Relaxed surfaces of InN (F-43m)

Miller indices refer to the conventional cell with roughly a = 5.0 Å. A slab's termination, or an adsorbate's site, needn't be the most stable one. Unless it was free, the lattice is the bulk crystal's, which may come from another functional.

A (110) slab (5 In and 5 N atoms), relaxed in r2SCAN:
10
Lattice="3.5348 0 0 0 4.999 0 0 0 21.4096" pbc="T T F"
N 1.767 1.209 7.133
In 0 0.173 7.356
In 1.767 2.462 8.9
N 0 3.692 8.927
N 1.767 1.215 10.705
In 0 4.96 10.705
In 1.767 2.462 12.509
N 0 3.692 12.483
In 0 0.173 14.053
N 1.767 1.209 14.276

A (110) slab with O added as an adsorbate (10 In, 10 N and 1 O atoms, net moment 2 μB), relaxed in r2SCAN with the first 12 atoms held:
21
Lattice="3.5348 4.999 0 -3.5348 4.999 0 0 0 21.4096" pbc="T T F"
N -1.767 6.208 5.883
N 1.767 6.208 5.883
In 0 0.173 6.106
In 0 5.172 6.106
N 0 3.692 7.677
In -1.767 7.461 7.65
In 1.767 7.461 7.65
N 0 8.691 7.677
In 0 4.96 9.455
N -1.767 6.214 9.455
N 1.767 6.214 9.455
In 0 9.959 9.455
In 1.765 2.548 11.123
N -0.042 3.656 11.149
N 0.039 8.653 11.149
In 1.766 7.359 11.422
N -1.771 6.219 12.777
N 1.766 5.615 12.909
In -3.343 4.755 12.997
In -0.195 4.757 12.998
O -1.769 3.478 13.562

A (110) slab with O added as an adsorbate (10 In, 10 N and 1 O atoms, net moment 2 μB), relaxed in r2SCAN with the first 12 atoms held:
21
Lattice="3.5348 4.999 0 -3.5348 4.999 0 0 0 21.4096" pbc="T T F"
N -1.767 6.208 5.883
N 1.767 6.208 5.883
In 0 0.173 6.106
In 0 5.172 6.106
N 0 3.692 7.677
In -1.767 7.461 7.65
In 1.767 7.461 7.65
N 0 8.691 7.677
In 0 4.96 9.455
N -1.767 6.214 9.455
N 1.767 6.214 9.455
In 0 9.959 9.455
In -1.707 2.515 11.172
In 1.705 2.514 11.172
N -0.001 3.739 11.187
N -0.001 8.674 11.237
N -1.837 6.141 12.906
N 1.833 6.143 12.906
In -0.003 9.833 13.077
In -0.002 6.582 13.788
O -0.008 8.429 14.547

A (110) slab with O added as an adsorbate (10 In, 10 N and 1 O atoms), relaxed in r2SCAN with the first 12 atoms held:
21
Lattice="3.5348 4.999 0 -3.5348 4.999 0 0 0 21.4096" pbc="T T F"
N -1.767 6.208 5.883
N 1.767 6.208 5.883
In 0 0.173 6.106
In 0 5.172 6.106
N 0 3.692 7.677
In -1.767 7.461 7.65
In 1.767 7.461 7.65
N 0 8.691 7.677
In 0 4.96 9.455
N -1.767 6.214 9.455
N 1.767 6.214 9.455
In 0 9.959 9.455
N -0.041 3.663 11.207
In -1.75 7.449 11.227
N -0.004 8.734 11.241
In 1.714 7.431 11.287
In 3.386 5.161 12.84
In 0.047 4.904 12.931
N 1.607 6.214 13.072
N -2.153 6.608 13.148
O -1.741 5.262 13.862

A (110) slab with O added as an adsorbate (10 In, 10 N and 1 O atoms), relaxed in r2SCAN with the first 12 atoms held:
21
Lattice="3.5348 4.999 0 -3.5348 4.999 0 0 0 21.4096" pbc="T T F"
N -1.767 6.208 5.883
N 1.767 6.208 5.883
In 0 0.173 6.106
In 0 5.172 6.106
N 0 3.692 7.677
In -1.767 7.461 7.65
In 1.767 7.461 7.65
N 0 8.691 7.677
In 0 4.96 9.455
N -1.767 6.214 9.455
N 1.767 6.214 9.455
In 0 9.959 9.455
In 1.767 2.54 11.157
N -0.037 3.695 11.226
N 0.035 8.695 11.227
In 1.766 7.4 11.293
In 0.047 5.004 12.949
In 3.482 5.004 12.95
N 1.764 6.155 13.037
N -1.771 6.271 12.986
O -1.772 7.405 13.724

A (110) slab (10 In and 10 N atoms), relaxed in r2SCAN with the first 12 atoms held:
20
Lattice="3.5348 4.999 0 -3.5348 4.999 0 0 0 21.4096" pbc="T T F"
N -1.767 6.208 5.883
N 1.767 6.208 5.883
In 0 0.173 6.106
In 0 5.172 6.106
N 0 3.692 7.677
In -1.767 7.461 7.65
In 1.767 7.461 7.65
N 0 8.691 7.677
In 0 4.96 9.455
N -1.767 6.214 9.455
N 1.767 6.214 9.455
In 0 9.959 9.455
N 0 3.693 11.235
N 0 8.692 11.235
In -1.767 7.463 11.258
In 1.767 7.463 11.259
In 0 0.174 12.803
In 0 5.173 12.803
N -1.768 6.209 13.027
N 1.767 6.209 13.028

A (110) slab with S added as an adsorbate (10 In, 10 N and 1 S atoms), relaxed in r2SCAN with the first 12 atoms held:
21
Lattice="3.5348 4.999 0 -3.5348 4.999 0 0 0 21.4096" pbc="T T F"
N -1.767 6.208 5.883
N 1.767 6.208 5.883
In 0 0.173 6.106
In 0 5.172 6.106
N 0 3.692 7.677
In -1.767 7.461 7.65
In 1.767 7.461 7.65
N 0 8.691 7.677
In 0 4.96 9.455
N -1.767 6.214 9.455
N 1.767 6.214 9.455
In 0 9.959 9.455
N -0.03 3.699 11.213
In -1.769 7.485 11.19
N 0.028 8.698 11.213
In 1.767 7.416 11.282
In 0.117 4.945 12.974
In 3.412 4.939 12.977
N -1.769 6.222 13.04
N 1.766 6.209 13.033
S 1.768 2.679 14.112

A (110) slab with S added as an adsorbate (10 In, 10 N and 1 S atoms), relaxed in r2SCAN with the first 12 atoms held:
21
Lattice="3.5348 4.999 0 -3.5348 4.999 0 0 0 21.4096" pbc="T T F"
N -1.767 6.208 5.883
N 1.767 6.208 5.883
In 0 0.173 6.106
In 0 5.172 6.106
N 0 3.692 7.677
In -1.767 7.461 7.65
In 1.767 7.461 7.65
N 0 8.691 7.677
In 0 4.96 9.455
N -1.767 6.214 9.455
N 1.767 6.214 9.455
In 0 9.959 9.455
In 1.769 2.528 11.17
N -0.031 3.674 11.215
N 0.033 8.673 11.215
In 1.767 7.401 11.281
N -1.769 6.126 12.74
In 0.069 4.997 12.888
In 3.463 5.006 12.88
N 1.765 6.174 13.033
S -1.763 5.574 14.524

A (110) slab (10 In and 10 N atoms), relaxed in HSE06+D4 with the first 12 atoms held:
20
Lattice="3.5348 4.999 0 -3.5348 4.999 0 0 0 21.4096" pbc="T T F"
N -1.767 6.208 5.883
N 1.767 6.208 5.883
In 0 0.173 6.106
In 0 5.172 6.106
N 0 3.692 7.677
In -1.767 7.461 7.65
In 1.767 7.461 7.65
N 0 8.691 7.677
In 0 4.96 9.455
N -1.767 6.214 9.455
N 1.767 6.214 9.455
In 0 9.959 9.455
N 0 3.686 11.208
In -1.767 7.473 11.227
In 1.767 7.473 11.227
N 0 8.685 11.208
In 0 0.182 12.743
In 0 5.181 12.743
N -1.767 6.191 12.959
N 1.767 6.191 12.959

A (110) slab with O added as an adsorbate (10 In, 10 N and 1 O atoms), relaxed in HSE06+D4 with the first 12 atoms held:
21
Lattice="3.5348 4.999 0 -3.5348 4.999 0 0 0 21.4096" pbc="T T F"
N -1.767 6.208 5.883
N 1.767 6.208 5.883
In 0 0.173 6.106
In 0 5.172 6.106
N 0 3.692 7.677
In -1.767 7.461 7.65
In 1.767 7.461 7.65
N 0 8.691 7.677
In 0 4.96 9.455
N -1.767 6.214 9.455
N 1.767 6.214 9.455
In 0 9.959 9.455
In 1.767 2.533 11.173
N -0.034 3.679 11.185
In 1.767 7.418 11.248
N 0.034 8.678 11.185
In 0.061 5.019 12.845
In 3.474 5.019 12.845
N -1.767 6.118 12.878
N 1.767 6.15 12.974
O -1.767 7.387 13.498

A (110) slab with O added as an adsorbate (10 In, 10 N and 1 O atoms, net moment 2 μB), relaxed in HSE06+D4 with the first 12 atoms held:
21
Lattice="3.5348 4.999 0 -3.5348 4.999 0 0 0 21.4096" pbc="T T F"
N -1.767 6.208 5.883
N 1.767 6.208 5.883
In 0 0.173 6.106
In 0 5.172 6.106
N 0 3.692 7.677
In -1.767 7.461 7.65
In 1.767 7.461 7.65
N 0 8.691 7.677
In 0 4.96 9.455
N -1.767 6.214 9.455
N 1.767 6.214 9.455
In 0 9.959 9.455
In 1.767 2.565 11.08
N -0.039 3.65 11.127
N 0.039 8.649 11.127
In 1.767 7.371 11.374
N -1.768 6.219 12.708
In -3.336 4.762 12.943
In -0.199 4.762 12.943
N 1.767 5.613 12.859
O -1.767 3.511 13.533
